Relaxed structures: Fm-3m BaO(100) on I41/a BaWO4(001)

2 cells of BaO(100) on 1 of BaWO4(001), with [010] along [100]; the film is strained by +1.7% and +1.7% in the plane and −0.8% along its normal. The learned potential PET-MAD placed the film on the substrate, for up to three pairs of terminations. DFT then relaxed up to 6 Å on each side of the interface, with the rest of the substrate held and the rest of the film rigid, and the same atoms of each slab alone.

The interface (20 Ba, 38 O and 6 W atoms), relaxed in r2SCAN+rVV10:
64
Lattice="5.609 0 0 0 5.609 0 0 0 50.4" pbc="T T F"
O 4.385 2.014 7.135
O 1.208 3.602 7.134
W 5.605 2.802 8.14
Ba 2.805 5.607 8.055
O 0.81 1.493 9.074
O 4.795 4.106 9.085
O 3.533 1.507 10.21
O 2.076 4.098 10.209
Ba 0.001 0 11.197
W 2.805 2.803 11.198
O 1.509 2.088 12.196
O 4.1 3.521 12.196
O 4.1 0.717 13.336
O 1.509 4.892 13.336
W 2.804 0 14.336
Ba 0 2.804 14.336
O 2.088 1.295 15.336
O 3.521 4.314 15.336
O 4.892 1.295 16.476
O 0.717 4.314 16.476
W 0 0 17.476
Ba 2.804 2.804 17.476
O 1.295 0.717 18.476
O 4.314 4.892 18.476
O 4.314 2.088 19.616
O 1.295 3.521 19.616
W 5.6 2.827 20.62
Ba 2.783 5.601 20.595
O 4.935 4.171 21.592
O 0.794 1.613 21.655
O 3.671 1.658 22.437
O 2.17 4.28 22.981
W 3.008 2.821 23.611
Ba 0.025 0.135 23.864
O 4.438 3.337 24.525
O 1.931 1.866 24.651
O 5.555 0.22 26.569
Ba 2.881 0.262 26.885
Ba 0.149 3.042 26.869
O 2.67 3.394 27.181
Ba 0.085 0.257 29.579
O 2.888 0.324 29.559
O 0.052 2.985 29.595
Ba 2.901 3.073 29.632
O 0.068 0.275 32.333
Ba 2.873 0.275 32.333
Ba 0.068 3.08 32.333
O 2.873 3.08 32.333
Ba 0.068 0.275 35.068
O 2.873 0.275 35.068
O 0.068 3.08 35.068
Ba 2.873 3.08 35.068
O 0.068 0.275 37.804
Ba 2.873 0.275 37.804
Ba 0.068 3.08 37.804
O 2.873 3.08 37.804
Ba 0.072 0.279 40.554
O 2.858 0.272 40.611
O 0.054 3.076 40.611
Ba 2.876 3.083 40.554
O 0.063 0.257 43.123
O 2.867 3.061 43.123
Ba 2.871 0.272 43.246
Ba 0.067 3.077 43.246

The strained slab of Fm-3m BaO(100) alone (14 Ba and 14 O atoms), relaxed in r2SCAN+rVV10:
28
Lattice="5.609 0 0 0 5.609 0 0 0 30.24" pbc="T T F"
Ba 2.863 0.234 6.952
Ba 0.069 3.039 6.952
O 0.068 0.265 7.075
O 2.861 3.071 7.076
Ba 0.063 0.25 9.642
O 2.868 0.256 9.57
O 0.062 3.056 9.569
Ba 2.869 3.054 9.643
O 0.068 0.264 12.39
Ba 2.872 0.264 12.39
Ba 0.068 3.069 12.39
O 2.872 3.069 12.39
Ba 0.068 0.264 15.125
O 2.872 0.264 15.125
O 0.068 3.069 15.125
Ba 2.872 3.069 15.125
O 0.068 0.264 17.86
Ba 2.872 0.264 17.86
Ba 0.068 3.069 17.86
O 2.872 3.069 17.86
Ba 0.071 0.268 20.611
Ba 2.875 3.072 20.611
O 2.858 0.261 20.667
O 0.053 3.065 20.667
O 0.062 0.246 23.179
O 2.867 3.05 23.179
Ba 2.87 0.261 23.302
Ba 0.066 3.066 23.302
